Relaxed structures from a DFT study of these cases:
- an In vacancy near the interface of amorphous HfO2 on amorphous In3GaZn2O8
- an In vacancy with added H near the interface of amorphous HfO2 on amorphous In3GaZn2O8

They can include metastable forms and reference structures, such as a clean host or a free molecule. Learned potentials proposed many of the starting structures, and made any amorphous part.

A periodic cell (Ga10Hf40In29O160Zn20, charge +2, net moment 3 μB), relaxed in HSE06:
259
Lattice="11 0 0 0 11 0 0 0 26.6804" pbc="T T T"
In 1.706 9.228 0.243
O 4.335 5.778 0.333
O 5.03 0.035 0.529
Ga 0.816 4.072 0.748
O 3.463 8.283 0.731
O 10.502 5.398 0.939
In 9.636 1.81 0.954
Zn 5.045 1.895 1.082
O 0.401 7.787 1.132
O 7.008 5.306 1.434
Zn 6.886 7.385 1.405
O 7.401 9.658 1.466
O 8.84 7.354 1.57
In 1.907 0.942 1.848
In 9.571 9.411 1.786
O 0.585 2.58 1.919
In 4.847 9.517 1.944
O 0.659 10.235 1.867
O 1.929 5.071 1.96
In 3.642 6.536 2.106
Zn 7.173 0.427 2.209
In 8.876 5.277 2.344
O 3.542 2.151 2.409
Zn 5.905 4.131 2.434
Ga 0.708 6.451 2.406
O 9.186 0.424 2.517
O 6.403 2.279 2.522
O 9.136 3.214 2.788
O 5.373 7.629 2.78
O 3.092 10.421 2.885
Zn 2.987 3.815 3.212
O 2.089 7.353 3.3
O 4.578 5.033 3.464
In 1.481 9.268 3.61
O 5.751 10.703 3.558
O 10.47 5.966 3.674
Zn 4.182 0.846 3.816
O 10.209 9.097 3.879
Zn 7.74 2.359 3.953
In 10.95 3.339 3.983
O 7.868 5.658 4.237
O 0.56 1.29 4.356
In 9.891 0.082 4.564
O 1.81 3.947 4.712
In 5.757 6.576 4.652
In 9.23 7.394 4.697
O 7.977 0.647 5.032
O 7.262 8.077 5.02
In 6.58 9.937 5.331
O 3.447 1.364 5.49
O 9.737 3.662 5.644
O 7.009 3.058 5.661
O 3.787 6.912 5.671
O 1.817 9.466 5.651
Ga 8.062 4.614 5.78
In 2.536 5.253 6.11
In 1.487 1.097 6.216
O 6.257 5.417 6.325
Ga 3.26 8.516 6.364
O 4.663 9.743 6.35
O 10.025 7.907 6.564
O 10.622 10.98 6.61
Zn 5.35 3.596 6.668
Ga 4.23 0.469 6.89
In 7.549 1.437 6.998
Zn 0.425 9.164 7.056
O 0.9 5.452 7.337
O 7.241 10.393 7.288
O 3.735 4.226 7.443
O 8.745 5.349 7.434
O 5.493 1.664 7.462
In 10.476 3.924 7.652
O 2.705 0.381 7.932
O 0.782 2.236 7.909
Ga 9.3 7.044 7.953
O 2.464 8.197 8.04
O 8.984 2.344 8.125
Zn 6.77 5.937 8.081
In 10.276 0.637 8.578
O 4.886 7.343 8.682
O 7.668 7.523 8.725
Zn 1.519 6.565 8.771
O 0.483 9.77 9.026
In 6.949 9.495 9.093
O 6.2 4.452 9.176
Zn 2.103 2.055 9.303
O 10.566 7.107 9.385
In 2.688 9.827 9.385
Zn 5.36 1.223 9.459
In 4.142 4.405 9.508
O 4.858 10.312 9.615
O 8.908 10.128 9.712
O 7.187 1.454 9.822
O 9.95 4.292 9.783
O 3.933 2.391 9.903
In 7.928 3.467 9.868
O 4.674 7.29 9.86
O 2.605 5.666 10.087
Ga 10.264 8.918 10.21
O 10.403 1.179 10.553
Ga 9.796 5.94 10.797
O 2.402 0.344 10.894
O 1.648 2.927 11.111
O 6.486 9.021 11.104
In 8.429 0.667 11.26
O 8.031 5.369 11.286
O 9.198 7.76 11.369
O 3.13 9.261 11.516
In 10.639 3.041 11.647
Ga 4.972 10.012 11.607
In 7.149 7.176 11.691
Zn 0.722 0.343 11.85
O 8.554 2.753 11.823
O 0.1 9.469 11.881
In 3.622 1.971 12.002
O 4.026 4.095 12.045
In 2.067 4.883 11.965
O 10.94 5.305 12.109
O 5.405 0.805 12.202
O 5.345 6.778 12.631
In 1.596 8.366 12.867
Zn 8.088 4.229 12.995
O 8.154 10.619 12.99
O 10.837 1.45 13.158
Ga 4.948 5.119 13.241
In 9.337 8.873 13.192
O 2.243 6.465 13.414
O 2.662 1.035 13.593
O 5.138 9.789 13.605
O 6.369 4.084 13.736
O 1.222 3.887 13.832
O 10.807 7.623 13.922
O 7.744 7.676 13.87
Zn 5.816 8.01 14.096
Hf 6.346 0.373 14.221
O 9.327 4.666 14.374
Hf 0.149 5.657 14.357
Zn 3.399 10.422 14.437
Hf 1.212 2.057 14.677
Zn 9.808 0.74 14.782
O 2.357 8.765 14.752
O 4.329 5.282 14.996
O 5.26 1.911 15.053
O 8.053 0.441 15.37
Hf 3.144 6.941 15.446
O 0.495 10.89 15.354
Zn 8.33 6.746 15.499
O 10.465 2.441 15.663
Hf 5.874 3.904 15.735
O 4.91 7.929 15.752
O 1.544 5.796 15.932
O 5.787 10.706 16.097
O 2.477 2.433 16.21
O 10.072 6.014 16.211
O 7.554 2.832 16.328
O 7.012 5.469 16.314
O 3.086 10.784 16.346
Hf 9.31 3.937 16.399
Hf 1.368 9.735 16.709
Hf 4.354 1.256 16.837
O 7.678 7.973 16.983
Hf 5.832 8.951 17.24
Hf 7.821 0.972 17.32
O 4.734 3.383 17.296
O 2.487 7.812 17.302
O 10.815 8.312 17.393
O 0.118 4.124 17.604
O 9.488 10.713 17.647
Hf 0.647 6.432 17.693
Hf 1.992 3.334 17.91
O 8.654 4.682 18.177
O 5.964 1.276 18.279
O 9.236 2.089 18.272
Hf 7.102 6.033 18.312
Hf 9.049 8.833 18.328
O 5.344 7.4 18.449
O 4.509 9.901 18.539
O 7.233 10.045 18.504
O 1.286 10.686 18.484
O 3.373 1.924 18.663
O 2.181 5.171 18.741
O 0.893 2.144 19.121
Hf 10.483 0.576 19.247
O 6.005 4.811 19.28
Hf 5.255 3.01 19.434
Hf 10.041 3.693 19.442
Hf 3.638 8.152 19.421
O 10.685 5.89 19.512
O 8.352 7.208 19.464
O 1.512 7.725 19.759
O 10.022 9.509 19.986
Hf 5.902 10.71 20.04
Hf 2.504 0.692 20.078
O 6.829 2.436 20.496
O 4.518 1.043 20.709
O 9.832 1.959 20.714
O 8.691 4.524 20.71
Hf 1.531 5.788 20.658
O 3.635 6.567 20.67
O 2.72 9.725 20.742
O 5.077 9.043 20.918
O 0.647 0.201 21.003
O 0.475 4.007 21.035
O 4.329 3.701 21.147
Hf 9.293 6.36 21.135
Hf 0.711 9.088 21.194
O 7.335 10.648 21.378
O 2.308 1.945 21.701
O 0.102 6.989 21.885
Hf 7.485 3.487 21.99
Hf 0.326 2.159 22.076
O 8.034 7.618 22.09
Hf 4.399 5.496 22.243
O 6.415 5.211 22.393
O 2.259 5.639 22.547
Hf 4.154 2.159 22.649
Hf 3.899 9.147 22.604
Hf 8.209 9.529 22.665
O 1.96 8.567 22.823
O 10.221 9.414 22.793
O 4.207 0.045 23.116
O 8.864 5.371 23.068
O 6.193 2.361 23.254
O 8.88 2.628 23.284
O 4.793 7.379 23.279
O 4.034 4.05 23.639
O 0.594 0.685 23.713
O 0.416 3.26 23.816
Hf 7.269 6.585 23.798
Hf 1.342 6.87 23.826
O 7.288 8.642 24.269
O 8.611 10.915 24.258
O 3.203 1.833 24.557
Hf 9.704 4.226 24.553
Hf 7.529 1.71 24.675
Hf 10.51 10.261 24.683
O 3.742 9.209 24.85
O 6.135 0.196 24.942
O 10.936 5.914 24.923
O 5.758 5.813 25.001
O 2.804 6.311 25.053
Hf 1.16 1.919 25.243
O 0.577 8.509 25.239
Hf 4.126 0.127 25.253
O 8.034 3.506 25.495
O 8.422 6.239 25.482
Hf 3.837 4.344 25.606
Hf 4.487 7.394 25.582
Hf 7.294 9.888 26.06
O 10.839 0.592 26.185
O 10.586 3.136 26.213
O 9.298 9.158 26.225
O 2.162 3.502 26.296
Zn 6.754 4.692 26.303
O 5.264 3.2 26.396
Hf 10.024 7.117 26.367
O 2.366 0.28 26.482
O 6.029 8.312 26.558
O 7.937 0.96 26.651

A periodic cell (Ga10Hf40In29O160Zn20, charge +1, net moment 2 μB), relaxed in HSE06:
259
Lattice="11 0 0 0 11 0 0 0 26.6804" pbc="T T T"
In 1.713 9.223 0.243
O 4.343 5.771 0.329
O 5.037 0.032 0.523
Ga 0.82 4.066 0.748
O 3.471 8.278 0.725
O 10.505 5.391 0.935
In 9.64 1.805 0.959
Zn 5.064 1.892 1.086
O 0.407 7.781 1.126
O 7.016 5.299 1.436
Zn 6.891 7.378 1.405
O 7.41 9.658 1.464
O 8.845 7.351 1.557
In 9.579 9.406 1.79
In 1.918 0.938 1.852
O 0.595 2.572 1.915
O 1.937 5.068 1.949
In 4.856 9.515 1.942
O 0.67 10.229 1.864
In 3.652 6.53 2.102
Zn 7.187 0.418 2.239
In 8.886 5.277 2.35
O 3.554 2.15 2.405
Ga 0.718 6.447 2.403
O 9.198 0.419 2.521
O 6.422 2.281 2.521
Zn 5.923 4.132 2.462
O 9.15 3.211 2.785
O 5.38 7.627 2.775
O 3.102 10.417 2.879
Zn 2.998 3.81 3.216
O 2.1 7.35 3.286
O 4.583 5.037 3.466
In 1.491 9.263 3.613
O 5.761 10.7 3.553
O 10.477 5.977 3.669
Zn 4.19 0.84 3.824
O 10.213 9.094 3.872
Zn 7.757 2.365 3.963
In 10.96 3.327 3.993
O 7.877 5.66 4.232
O 0.576 1.284 4.36
In 9.904 0.075 4.581
O 1.811 3.977 4.697
In 5.751 6.593 4.664
In 9.242 7.394 4.71
O 7.985 0.65 5.031
O 7.272 8.084 5.002
In 6.593 9.941 5.34
O 3.464 1.38 5.484
O 9.745 3.668 5.643
O 1.816 9.462 5.639
O 7.017 3.064 5.66
O 3.785 6.942 5.675
Ga 8.068 4.622 5.783
In 2.529 5.281 6.105
In 1.502 1.08 6.233
O 6.268 5.427 6.317
O 4.68 9.747 6.322
Ga 3.261 8.543 6.398
O 10.04 7.918 6.564
O 10.621 10.976 6.611
Zn 5.353 3.595 6.668
Ga 4.236 0.465 6.891
In 7.546 1.44 7.01
Zn 0.456 9.166 7.088
O 0.9 5.467 7.343
O 7.249 10.395 7.293
O 3.75 4.27 7.412
O 8.756 5.365 7.423
O 5.495 1.668 7.457
In 10.485 3.928 7.664
O 2.7 0.299 7.872
O 0.784 2.236 7.909
Ga 9.306 7.059 7.955
O 8.982 2.357 8.121
Zn 6.774 5.954 8.077
O 2.433 8.242 8.054
In 10.277 0.646 8.581
O 4.891 7.385 8.67
O 7.67 7.543 8.708
Zn 1.522 6.599 8.774
O 0.444 9.783 9.031
In 6.924 9.505 9.108
O 6.197 4.475 9.163
Zn 2.049 1.989 9.368
O 10.559 7.12 9.391
Zn 5.339 1.232 9.478
In 4.122 4.43 9.483
In 2.662 9.864 9.496
O 4.867 10.321 9.613
O 8.878 10.14 9.728
O 7.168 1.487 9.829
O 9.931 4.316 9.784
O 4.707 7.266 9.849
O 3.932 2.439 9.857
In 7.915 3.487 9.876
O 2.62 5.718 10.083
Ga 10.245 8.935 10.221
O 10.354 1.214 10.548
O 2.282 0.531 10.708
Ga 9.793 5.958 10.807
O 1.612 3.062 11.122
O 6.468 9.012 11.12
In 8.409 0.683 11.259
O 8.025 5.383 11.296
O 9.19 7.774 11.378
O 3.188 9.088 11.511
In 10.627 3.061 11.647
Ga 4.912 9.945 11.618
In 7.146 7.186 11.712
Zn 0.734 0.358 11.799
O 8.543 2.773 11.838
In 3.536 1.932 11.918
O 0.108 9.479 11.88
In 2.074 4.929 11.961
O 4.009 4.077 12.057
O 10.929 5.346 12.131
O 5.339 0.763 12.204
O 5.365 6.75 12.672
In 1.667 8.376 12.828
Zn 8.085 4.249 13.002
O 8.146 10.628 12.989
O 10.836 1.447 13.146
Ga 4.941 5.084 13.244
In 9.366 8.888 13.195
O 2.243 6.459 13.45
O 2.626 1.019 13.571
O 5.138 9.772 13.646
O 6.372 4.064 13.751
O 1.198 3.905 13.867
O 10.839 7.649 13.929
O 7.761 7.698 13.885
Zn 5.825 7.995 14.115
Hf 6.329 0.363 14.199
O 9.31 4.706 14.389
Hf 0.156 5.682 14.36
Zn 3.383 10.427 14.421
Zn 9.795 0.744 14.746
Hf 1.199 2.07 14.658
O 2.353 8.762 14.771
O 4.332 5.268 15.01
O 5.255 1.902 15.063
O 8.046 0.446 15.359
Hf 3.147 6.932 15.446
O 0.472 10.887 15.365
Zn 8.338 6.736 15.491
O 10.444 2.438 15.651
Hf 5.87 3.897 15.738
O 4.915 7.914 15.771
O 1.551 5.8 15.954
O 5.805 10.712 16.119
O 2.467 2.417 16.206
O 10.08 6.021 16.229
O 7.552 2.832 16.341
O 7.012 5.464 16.317
O 3.09 10.778 16.341
Hf 9.31 3.939 16.392
Hf 1.367 9.733 16.685
Hf 4.355 1.246 16.836
O 7.678 7.964 16.988
Hf 5.834 8.95 17.242
Hf 7.814 0.962 17.305
O 4.723 3.376 17.302
O 2.505 7.803 17.33
O 10.823 8.312 17.398
O 0.116 4.112 17.603
O 9.479 10.702 17.645
Hf 0.652 6.434 17.7
Hf 1.991 3.324 17.902
O 8.653 4.672 18.181
O 5.964 1.272 18.287
O 9.234 2.073 18.277
Hf 7.103 6.028 18.309
Hf 9.05 8.825 18.324
O 5.348 7.398 18.461
O 4.506 9.897 18.543
O 7.233 10.033 18.516
O 1.285 10.68 18.48
O 3.369 1.917 18.665
O 2.181 5.157 18.751
O 0.891 2.137 19.121
Hf 10.481 0.566 19.238
O 6.004 4.805 19.277
Hf 5.251 3.004 19.429
Hf 10.04 3.679 19.436
Hf 3.624 8.143 19.397
O 10.684 5.875 19.517
O 8.356 7.198 19.465
O 1.498 7.711 19.761
O 10.019 9.5 19.988
Hf 5.906 10.706 20.041
Hf 2.502 0.68 20.07
O 6.823 2.433 20.502
O 4.516 1.038 20.71
O 9.832 1.946 20.715
O 8.693 4.511 20.712
Hf 1.528 5.775 20.658
O 3.63 6.569 20.67
O 2.72 9.71 20.734
O 5.085 9.045 20.924
O 0.648 0.191 21
O 0.473 3.996 21.04
O 4.323 3.697 21.144
Hf 9.295 6.348 21.131
Hf 0.709 9.079 21.191
O 7.337 10.65 21.385
O 2.308 1.934 21.698
O 0.1 6.979 21.891
Hf 7.484 3.482 21.991
Hf 0.327 2.149 22.071
O 8.038 7.611 22.09
Hf 4.398 5.492 22.235
O 6.414 5.207 22.389
O 2.26 5.631 22.548
Hf 4.153 2.152 22.642
Hf 3.902 9.14 22.594
Hf 8.211 9.523 22.663
O 1.961 8.56 22.82
O 10.223 9.407 22.794
O 4.206 0.038 23.113
O 8.862 5.361 23.068
O 6.191 2.356 23.255
O 8.88 2.62 23.284
O 4.794 7.373 23.278
O 4.036 4.047 23.635
O 0.598 0.677 23.713
O 0.415 3.25 23.815
Hf 7.271 6.58 23.796
Hf 1.344 6.866 23.823
O 7.289 8.637 24.267
O 8.614 10.909 24.256
O 3.203 1.827 24.552
Hf 9.707 4.219 24.553
Hf 7.531 1.706 24.674
Hf 10.512 10.255 24.683
O 3.747 9.205 24.848
O 6.139 0.189 24.937
O 10.938 5.907 24.92
O 5.763 5.807 25
O 2.807 6.308 25.052
Hf 4.13 0.122 25.249
Hf 1.162 1.912 25.242
O 0.582 8.505 25.236
O 8.034 3.504 25.493
O 8.425 6.236 25.479
Hf 3.842 4.338 25.601
Hf 4.492 7.39 25.579
Hf 7.298 9.887 26.061
O 10.843 0.585 26.184
O 10.588 3.129 26.212
O 9.302 9.154 26.222
O 2.164 3.499 26.288
Zn 6.752 4.684 26.308
O 5.268 3.188 26.384
Hf 10.027 7.112 26.366
O 2.371 0.277 26.479
O 7.945 0.957 26.645
O 6.036 8.307 26.557

A periodic cell (Ga10Hf40In29O160Zn20, net moment 1 μB), relaxed in HSE06:
259
Lattice="11 0 0 0 11 0 0 0 26.6804" pbc="T T T"
In 1.715 9.221 0.246
O 4.346 5.769 0.325
O 5.043 0.031 0.515
Ga 0.822 4.066 0.75
O 3.475 8.275 0.715
O 10.504 5.389 0.932
In 9.636 1.806 0.969
Zn 5.083 1.888 1.094
O 0.407 7.778 1.12
O 7.024 5.293 1.437
Zn 6.894 7.371 1.408
O 8.846 7.35 1.549
O 7.409 9.667 1.468
In 9.581 9.402 1.796
In 1.922 0.936 1.851
O 0.599 2.569 1.913
O 1.939 5.067 1.948
In 4.864 9.513 1.934
O 0.673 10.225 1.861
In 3.658 6.527 2.1
Zn 7.199 0.411 2.288
O 3.561 2.15 2.4
In 8.894 5.274 2.358
Ga 0.725 6.45 2.402
O 9.205 0.412 2.526
O 6.434 2.278 2.54
Zn 5.942 4.129 2.481
O 9.152 3.204 2.785
O 5.384 7.626 2.768
O 3.108 10.414 2.859
Zn 3.011 3.809 3.225
O 2.108 7.36 3.267
O 4.589 5.04 3.453
In 1.498 9.269 3.62
O 5.756 10.695 3.554
O 10.483 5.987 3.666
Zn 4.185 0.835 3.824
O 10.216 9.088 3.871
Zn 7.76 2.383 4.006
In 10.972 3.309 3.997
O 7.885 5.649 4.23
O 0.573 1.267 4.357
In 9.898 0.061 4.6
O 1.819 3.981 4.696
In 5.75 6.594 4.67
In 9.249 7.389 4.724
O 7.98 0.647 5.037
O 7.28 8.089 4.968
In 6.587 9.935 5.34
O 3.44 1.347 5.475
O 9.758 3.663 5.631
O 3.78 6.936 5.65
O 1.835 9.461 5.632
O 7.033 3.069 5.71
Ga 8.075 4.625 5.798
In 2.542 5.268 6.125
In 1.492 1.049 6.24
O 6.298 5.469 6.321
O 4.681 9.73 6.33
Ga 3.27 8.521 6.415
O 10.045 7.918 6.573
O 10.628 10.945 6.613
Ga 4.22 0.45 6.888
Zn 5.435 3.641 6.878
In 7.529 1.418 7.047
Zn 0.494 9.136 7.115
O 0.898 5.474 7.34
O 7.234 10.366 7.285
O 8.79 5.355 7.417
O 5.475 1.643 7.454
O 3.759 4.329 7.463
In 10.503 3.916 7.658
O 2.69 0.283 7.87
O 0.793 2.226 7.907
Ga 9.34 7.036 7.966
O 2.366 8.257 8.029
O 9.01 2.328 8.102
Zn 6.771 5.965 8.097
In 10.274 0.614 8.586
Zn 1.517 6.601 8.789
O 7.731 7.507 8.775
O 6.24 4.277 8.934
O 5.05 7.682 8.86
In 6.793 9.463 9.069
O 0.423 9.778 9.059
Zn 2.068 2.041 9.365
O 10.565 7.111 9.416
Zn 5.3 1.311 9.483
In 4.162 4.59 9.521
In 2.653 9.861 9.507
O 4.811 10.405 9.643
O 5.273 6.725 9.722
O 8.825 10.116 9.694
O 7.156 1.463 9.774
In 7.946 3.449 9.833
O 9.953 4.3 9.781
O 3.923 2.553 9.862
O 2.564 5.764 10.133
Ga 10.181 8.919 10.215
O 10.316 1.197 10.548
O 2.268 0.559 10.697
Ga 9.761 5.943 10.812
O 6.471 9.107 11.139
In 8.354 0.645 11.223
O 1.595 3.066 11.153
O 7.97 5.336 11.212
In 6.966 7.137 11.285
O 9.088 7.734 11.351
O 3.16 9.114 11.532
In 10.602 3.042 11.642
Ga 4.886 9.993 11.616
Zn 0.704 0.341 11.764
O 8.518 2.759 11.826
In 3.518 1.971 11.91
O 0.04 9.466 11.874
In 2.05 4.94 11.976
O 4.011 4.126 12.056
O 10.884 5.33 12.148
O 5.327 0.808 12.215
O 5.452 6.749 12.652
In 1.624 8.383 12.827
Zn 8.068 4.271 12.969
O 8.125 10.664 12.995
O 10.85 1.44 13.14
Ga 4.963 5.113 13.241
In 9.277 8.834 13.153
O 2.244 6.477 13.456
O 2.637 1.046 13.58
O 5.126 9.797 13.644
O 6.37 4.059 13.756
O 1.196 3.92 13.886
O 10.821 7.636 13.896
O 7.783 7.791 14.064
Zn 5.882 8.017 14.057
Hf 6.332 0.37 14.186
O 9.284 4.71 14.39
Hf 0.135 5.687 14.36
Zn 3.374 10.437 14.41
Zn 9.785 0.741 14.709
Hf 1.193 2.075 14.654
O 2.323 8.78 14.776
O 4.338 5.288 15.004
O 5.255 1.909 15.074
O 8.049 0.452 15.364
Hf 3.15 6.949 15.429
O 0.474 10.918 15.382
Zn 8.35 6.745 15.534
O 10.427 2.445 15.639
Hf 5.865 3.903 15.736
O 4.918 7.938 15.729
O 1.552 5.821 15.955
O 5.818 10.723 16.132
O 2.462 2.416 16.211
O 10.082 6.014 16.241
O 7.01 5.457 16.337
O 3.094 10.778 16.343
O 7.542 2.833 16.355
Hf 9.299 3.936 16.384
Hf 1.364 9.745 16.676
Hf 4.359 1.247 16.832
O 7.66 7.939 17.056
Hf 5.828 8.94 17.222
Hf 7.809 0.954 17.3
O 4.714 3.385 17.308
O 2.514 7.812 17.338
O 10.819 8.313 17.403
O 0.118 4.108 17.604
Hf 0.655 6.437 17.697
O 9.48 10.696 17.653
Hf 1.994 3.325 17.901
O 8.654 4.67 18.189
O 5.96 1.276 18.293
O 9.236 2.068 18.28
Hf 7.104 6.028 18.319
Hf 9.046 8.825 18.338
O 5.327 7.39 18.448
O 4.507 9.891 18.542
O 7.232 10.039 18.517
O 1.286 10.681 18.485
O 3.368 1.919 18.669
O 2.182 5.16 18.755
O 0.892 2.138 19.126
Hf 10.481 0.566 19.237
O 5.998 4.809 19.295
Hf 5.249 3.006 19.425
Hf 10.041 3.676 19.43
Hf 3.616 8.14 19.376
O 10.686 5.872 19.521
O 8.359 7.194 19.488
O 1.49 7.711 19.763
O 10.015 9.502 20.001
Hf 5.906 10.704 20.034
Hf 2.501 0.68 20.068
O 6.82 2.434 20.505
O 4.516 1.038 20.711
O 9.831 1.944 20.718
O 8.699 4.505 20.719
Hf 1.528 5.775 20.657
O 3.625 6.576 20.671
O 2.721 9.71 20.734
O 5.091 9.046 20.923
O 0.649 0.191 21.004
O 0.474 3.995 21.044
O 4.317 3.697 21.144
Hf 9.299 6.342 21.136
Hf 0.71 9.08 21.192
O 7.336 10.648 21.385
O 2.308 1.933 21.701
O 0.102 6.979 21.897
Hf 7.484 3.482 21.99
Hf 0.327 2.15 22.07
O 8.044 7.61 22.099
Hf 4.398 5.493 22.227
O 6.415 5.208 22.389
O 2.262 5.63 22.549
Hf 4.153 2.151 22.639
Hf 3.907 9.139 22.585
Hf 8.212 9.523 22.664
O 1.964 8.56 22.82
O 10.225 9.406 22.799
O 4.205 0.038 23.111
O 8.861 5.359 23.074
O 6.191 2.357 23.257
O 8.881 2.62 23.286
O 4.797 7.371 23.277
O 4.039 4.049 23.634
O 0.598 0.677 23.716
O 0.415 3.249 23.817
Hf 7.271 6.581 23.797
Hf 1.346 6.867 23.822
O 7.287 8.64 24.269
O 8.616 10.912 24.254
O 3.204 1.829 24.55
Hf 9.709 4.219 24.555
Hf 7.533 1.707 24.674
Hf 10.512 10.255 24.686
O 3.754 9.205 24.844
O 6.141 0.19 24.932
O 10.94 5.908 24.919
O 5.765 5.805 25.001
O 2.809 6.31 25.051
Hf 4.131 0.123 25.246
Hf 1.161 1.911 25.244
O 0.584 8.507 25.237
O 8.034 3.507 25.492
O 8.424 6.239 25.478
Hf 3.846 4.336 25.6
Hf 4.494 7.391 25.577
Hf 7.297 9.893 26.068
O 10.844 0.586 26.188
O 10.588 3.127 26.215
O 9.301 9.157 26.222
O 2.164 3.502 26.285
Zn 6.751 4.681 26.311
O 5.27 3.182 26.384
Hf 10.026 7.113 26.367
O 2.373 0.276 26.475
O 7.95 0.961 26.638
O 6.039 8.306 26.56
